Trigonal Hf3Fe4In from first principles

Hf3Fe4In was built from Hf3Ru4Al (R-3m; itself a constructed crystal) by replacing Ru by Fe, then replacing Al by In.

Method
The geometry is from r2SCAN (our DFT code, 500 eV cutoff) under symmetry constraints. Values from the hybrid HSE06 (our DFT code), PBEsol (VASP) and the machine-learned potential MACE-MPA-0 follow a separate relaxation.

Computing times, on virtual CPUs of a shared AMD EPYC server
Method | k-points | One run
r2SCAN (our DFT code) | 9×9×9 | 80 s on 1 CPU
r2SCAN (VASP) | 9×9×9 | not given
PBEsol (VASP) | 9×9×9 | not given
r2SCAN+rVV10 (our DFT code) | 9×9×9 | 56 s on 1 CPU
HSE06 (our DFT code) | 9×9×9 | 46 s on 16 CPUs
MACE-MPA-0 | n/a | under 1 s on 1 CPU
One run is the wall time to compute the 8-atom cell from scratch, at fixed geometry with those k-points, plus any analysis of its bands, orbitals and charges, which differs between methods.

The properties listed below are for a state with no moment on Fe. HSE06 tends to make a metal's bands too wide and its moments too large, so a GGA is often nearer to measurement. The density of states is a broadened average over interpolated bands, and can be 20% or more from the value at the Fermi level itself.

Structure
The crystal is trigonal (R-3m). Its primitive cell in extended XYZ format, in Å:
8
Lattice="-2.1964 3.8043 0 2.1964 3.8043 0 -2.1964 -1.2681 -7.1713" pbc="T T T"
In -2.196 1.268 -3.586
Fe 0 2.536 -4.564
Fe -2.196 3.804 -2.607
Fe -2.196 1.268 -6.313
Fe 0 5.072 -0.858
Hf 0 0 0
Hf 0 2.536 -1.866
Hf -2.196 3.804 -5.305

Properties
Property | r2SCAN | HSE06 | PBEsol | MACE-MPA-0
Formation energy (eV/atom) | 0.014 | 0.262 | −0.256 | −0.185
Volume per atom (Å³) | 14.98 | 15.03 | 14.61 | 15.42
Bulk modulus (GPa) | n/a | n/a | n/a | 138
Density of states at E_F (states/eV per atom) | 0.86 | 0.51 | 1.06 | n/a
Highest phonon at Γ (cm⁻¹) | n/a | n/a | n/a | 218

It has no band gap in r2SCAN, and the states at the Fermi level are mainly Fe d. It has none in HSE06 either.

Stability
At 0 K, rVV10 in our DFT code finds no imaginary vibration at the zone centre.